Relaxed structures from a DFT study of NH3 adsorbed on bare hexagonal La2O3(0001)

They can include metastable forms and reference structures, such as a clean host or a free molecule. Learned potentials proposed many of the starting structures, and made any amorphous part.

A slab (H3La36NO54), relaxed in r2SCAN+rVV10 with the first 45 atoms held:
94
Lattice="11.7859 0 0 -5.893 10.2069 0 0 0 27" pbc="T T F"
O 1.963 1.134 5
O 5.891 1.134 5
O 9.82 1.134 5
O -0.001 4.536 5
O 3.927 4.536 5
O 7.856 4.536 5
O -1.966 7.938 5
O 1.963 7.938 5
O 5.891 7.938 5
La -0.001 2.267 5.603
La 3.928 2.267 5.603
La 7.856 2.267 5.603
La -1.965 5.67 5.603
La 1.963 5.67 5.603
La 5.892 5.67 5.603
La -3.93 9.072 5.603
La -0.001 9.072 5.603
La 3.928 9.072 5.603
O 3.926 0 7.106
O 7.855 0 7.106
O 11.784 0 7.106
O 1.962 3.402 7.106
O 5.891 3.402 7.106
O 9.819 3.402 7.106
O -0.002 6.805 7.106
O 3.926 6.805 7.106
O 7.855 6.805 7.106
La 1.96 1.131 8.585
La 5.888 1.131 8.585
La 9.817 1.131 8.585
La -0.005 4.533 8.585
La 3.924 4.533 8.585
La 7.853 4.533 8.585
La -1.969 7.936 8.585
La 1.96 7.936 8.585
La 5.888 7.936 8.585
O -0.004 2.265 9.241
O 3.924 2.265 9.241
O 7.853 2.265 9.241
O -1.968 5.668 9.241
O 1.96 5.668 9.241
O 5.889 5.668 9.241
O -3.933 9.07 9.241
O -0.004 9.07 9.241
O 3.924 9.07 9.241
O 1.962 1.13 11.031
O 5.886 1.133 11.03
O 9.818 1.132 11.028
O -0.005 4.532 11.027
O 3.923 4.53 11.031
O 7.854 4.533 11.013
O -1.971 7.937 11.029
O 1.961 7.936 11.022
O 5.89 7.938 11.031
La -0.002 2.264 11.688
La 3.922 2.263 11.691
La 7.852 2.272 11.679
La -1.974 5.665 11.679
La 1.958 5.668 11.679
La 5.895 5.664 11.678
La -3.932 9.072 11.69
La -0.003 9.069 11.68
La 3.923 9.07 11.679
O 5.909 3.412 13.146
O 7.852 6.779 13.146
O 1.951 3.421 13.171
O 9.806 3.407 13.152
O 0.003 6.809 13.167
O 3.917 6.806 13.171
O -1.949 10.192 13.169
O 1.958 10.195 13.169
O 5.867 10.201 13.171
La 5.879 7.932 14.649
La 1.963 1.13 14.734
La 5.897 1.126 14.653
La 9.813 1.128 14.651
La -0.003 4.539 14.653
La 3.923 4.545 14.651
La 7.852 4.535 14.662
La -1.959 7.933 14.652
La 1.96 7.937 14.678
O -0.041 2.286 15.282
O 3.959 2.288 15.256
O 7.853 2.265 15.27
O -1.968 5.669 15.27
O 1.96 5.669 15.294
O 5.887 5.669 15.273
O -3.934 9.028 15.259
O -0.004 9.07 15.295
O 3.924 9.071 15.294
N 1.875 1.138 17.444
H 1.008 1.612 17.671
H 1.838 0.198 17.818
H 2.64 1.633 17.884

A slab (H3La36NO54), relaxed in r2SCAN+rVV10 with the first 45 atoms held:
94
Lattice="11.7859 0 0 -5.893 10.2069 0 0 0 27" pbc="T T F"
O 1.963 1.134 5
O 5.891 1.134 5
O 9.82 1.134 5
O -0.001 4.536 5
O 3.927 4.536 5
O 7.856 4.536 5
O -1.966 7.938 5
O 1.963 7.938 5
O 5.891 7.938 5
La -0.001 2.267 5.603
La 3.928 2.267 5.603
La 7.856 2.267 5.603
La -1.965 5.67 5.603
La 1.963 5.67 5.603
La 5.892 5.67 5.603
La -3.93 9.072 5.603
La -0.001 9.072 5.603
La 3.928 9.072 5.603
O 3.926 0 7.106
O 7.855 0 7.106
O 11.784 0 7.106
O 1.962 3.402 7.106
O 5.891 3.402 7.106
O 9.819 3.402 7.106
O -0.002 6.805 7.106
O 3.926 6.805 7.106
O 7.855 6.805 7.106
La 1.96 1.131 8.585
La 5.888 1.131 8.585
La 9.817 1.131 8.585
La -0.005 4.533 8.585
La 3.924 4.533 8.585
La 7.853 4.533 8.585
La -1.969 7.936 8.585
La 1.96 7.936 8.585
La 5.888 7.936 8.585
O -0.004 2.265 9.241
O 3.924 2.265 9.241
O 7.853 2.265 9.241
O -1.968 5.668 9.241
O 1.96 5.668 9.241
O 5.889 5.668 9.241
O -3.933 9.07 9.241
O -0.004 9.07 9.241
O 3.924 9.07 9.241
O 1.96 1.131 11.032
O 5.887 1.132 11.029
O 9.819 1.132 11.029
O -0.005 4.532 11.029
O 3.924 4.531 11.029
O 7.853 4.533 11.011
O -1.971 7.937 11.029
O 1.96 7.936 11.022
O 5.89 7.937 11.03
La -0.002 2.264 11.69
La 3.922 2.264 11.69
La 7.853 2.272 11.678
La -1.975 5.664 11.678
La 1.96 5.668 11.679
La 5.895 5.664 11.678
La -3.933 9.073 11.69
La -0.004 9.07 11.679
La 3.924 9.07 11.679
O 5.908 3.411 13.147
O 9.799 3.41 13.148
O 7.853 6.779 13.147
O 1.96 3.422 13.169
O 0.004 6.806 13.171
O 3.917 6.806 13.171
O -1.948 10.193 13.169
O 1.96 10.195 13.171
O 5.868 10.193 13.168
La 1.96 1.131 14.734
La 5.897 1.125 14.651
La 9.81 1.126 14.651
La -0.002 4.543 14.651
La 3.924 4.543 14.651
La 7.853 4.534 14.663
La -1.959 7.932 14.652
La 1.96 7.936 14.679
La 5.88 7.932 14.651
O -0.039 2.286 15.264
O 3.961 2.286 15.263
O 7.853 2.264 15.272
O -1.967 5.669 15.273
O 1.96 5.668 15.296
O 5.888 5.669 15.273
O -3.933 9.029 15.262
O -0.004 9.07 15.296
O 3.925 9.07 15.295
N 1.97 1.145 17.447
H 1.973 0.202 17.816
H 1.151 1.626 17.799
H 2.795 1.626 17.783

A slab (H3La36NO54), relaxed in r2SCAN+rVV10 with the first 45 atoms held:
94
Lattice="11.7859 0 0 -5.893 10.2069 0 0 0 27" pbc="T T F"
O 1.963 1.134 5
O 5.891 1.134 5
O 9.82 1.134 5
O -0.001 4.536 5
O 3.927 4.536 5
O 7.856 4.536 5
O -1.966 7.938 5
O 1.963 7.938 5
O 5.891 7.938 5
La -0.001 2.267 5.603
La 3.928 2.267 5.603
La 7.856 2.267 5.603
La -1.965 5.67 5.603
La 1.963 5.67 5.603
La 5.892 5.67 5.603
La -3.93 9.072 5.603
La -0.001 9.072 5.603
La 3.928 9.072 5.603
O 3.926 0 7.106
O 7.855 0 7.106
O 11.784 0 7.106
O 1.962 3.402 7.106
O 5.891 3.402 7.106
O 9.819 3.402 7.106
O -0.002 6.805 7.106
O 3.926 6.805 7.106
O 7.855 6.805 7.106
La 1.96 1.131 8.585
La 5.888 1.131 8.585
La 9.817 1.131 8.585
La -0.005 4.533 8.585
La 3.924 4.533 8.585
La 7.853 4.533 8.585
La -1.969 7.936 8.585
La 1.96 7.936 8.585
La 5.888 7.936 8.585
O -0.004 2.265 9.241
O 3.924 2.265 9.241
O 7.853 2.265 9.241
O -1.968 5.668 9.241
O 1.96 5.668 9.241
O 5.889 5.668 9.241
O -3.933 9.07 9.241
O -0.004 9.07 9.241
O 3.924 9.07 9.241
O 1.96 1.131 11.031
O 5.887 1.132 11.029
O 9.819 1.133 11.029
O -0.004 4.531 11.03
O 3.924 4.532 11.029
O 7.853 4.533 11.011
O -1.971 7.937 11.03
O 1.96 7.936 11.022
O 5.89 7.937 11.03
La -0.002 2.264 11.69
La 3.922 2.264 11.69
La 7.853 2.272 11.678
La -1.975 5.664 11.678
La 1.96 5.668 11.679
La 5.895 5.664 11.678
La -3.933 9.073 11.69
La -0.004 9.07 11.679
La 3.924 9.07 11.679
O 5.906 3.41 13.148
O 9.799 3.41 13.148
O 7.853 6.778 13.146
O 1.961 3.421 13.169
O 0.004 6.806 13.172
O 3.917 6.806 13.171
O -1.948 10.195 13.168
O 1.96 10.195 13.17
O 5.868 10.194 13.167
La 1.96 1.132 14.734
La 5.896 1.126 14.651
La 9.81 1.126 14.651
La -0.003 4.543 14.651
La 3.923 4.543 14.651
La 7.853 4.534 14.663
La -1.959 7.932 14.65
La 1.96 7.935 14.678
La 5.879 7.931 14.65
O -0.04 2.286 15.263
O 3.96 2.286 15.266
O 7.853 2.264 15.272
O -1.967 5.669 15.272
O 1.96 5.668 15.295
O 5.887 5.669 15.273
O -3.933 9.029 15.259
O -0.005 9.07 15.295
O 3.924 9.07 15.294
N 1.961 1.135 17.447
H 1.959 0.188 17.806
H 1.142 1.615 17.798
H 2.787 1.609 17.793

A slab (H3La36NO54), relaxed in r2SCAN+rVV10 with the first 45 atoms held:
94
Lattice="11.7859 0 0 -5.893 10.2069 0 0 0 27" pbc="T T F"
O 1.963 1.134 5
O 5.891 1.134 5
O 9.82 1.134 5
O -0.001 4.536 5
O 3.927 4.536 5
O 7.856 4.536 5
O -1.966 7.938 5
O 1.963 7.938 5
O 5.891 7.938 5
La -0.001 2.267 5.603
La 3.928 2.267 5.603
La 7.856 2.267 5.603
La -1.965 5.67 5.603
La 1.963 5.67 5.603
La 5.892 5.67 5.603
La -3.93 9.072 5.603
La -0.001 9.072 5.603
La 3.928 9.072 5.603
O 3.926 0 7.106
O 7.855 0 7.106
O 11.784 0 7.106
O 1.962 3.402 7.106
O 5.891 3.402 7.106
O 9.819 3.402 7.106
O -0.002 6.805 7.106
O 3.926 6.805 7.106
O 7.855 6.805 7.106
La 1.96 1.131 8.585
La 5.888 1.131 8.585
La 9.817 1.131 8.585
La -0.005 4.533 8.585
La 3.924 4.533 8.585
La 7.853 4.533 8.585
La -1.969 7.936 8.585
La 1.96 7.936 8.585
La 5.888 7.936 8.585
O -0.004 2.265 9.241
O 3.924 2.265 9.241
O 7.853 2.265 9.241
O -1.968 5.668 9.241
O 1.96 5.668 9.241
O 5.889 5.668 9.241
O -3.933 9.07 9.241
O -0.004 9.07 9.241
O 3.924 9.07 9.241
O 1.962 1.132 11.03
O 5.888 1.131 11.031
O 9.816 1.132 11.029
O -0.005 4.533 11.011
O 3.924 4.531 11.029
O 7.853 4.532 11.029
O -1.967 7.937 11.029
O 1.958 7.937 11.03
O 5.888 7.936 11.022
La -0.004 2.272 11.678
La 3.926 2.264 11.69
La 7.851 2.264 11.69
La -1.962 5.664 11.678
La 1.954 5.664 11.678
La 5.889 5.668 11.679
La -3.933 9.07 11.679
La -0.004 9.072 11.69
La 3.925 9.07 11.679
O -1.95 3.41 13.147
O 1.941 3.411 13.147
O -0.004 6.78 13.147
O 5.89 3.423 13.168
O 3.932 6.806 13.171
O 7.845 6.806 13.171
O -1.988 10.192 13.168
O 1.98 10.193 13.168
O 5.889 10.195 13.171
La 1.952 1.125 14.651
La 5.889 1.131 14.733
La 9.825 1.125 14.65
La -0.004 4.533 14.663
La 3.926 4.543 14.651
La 7.852 4.543 14.651
La -1.977 7.932 14.651
La 1.969 7.932 14.65
La 5.889 7.936 14.678
O -0.004 2.264 15.272
O 3.889 2.286 15.261
O 7.889 2.286 15.263
O -1.97 5.668 15.272
O 1.961 5.668 15.272
O 5.889 5.668 15.295
O -0.004 9.028 15.263
O -3.933 9.07 15.295
O 3.924 9.07 15.295
N 5.895 1.124 17.446
H 5.899 0.172 17.79
H 5.075 1.595 17.81
H 6.719 1.597 17.796
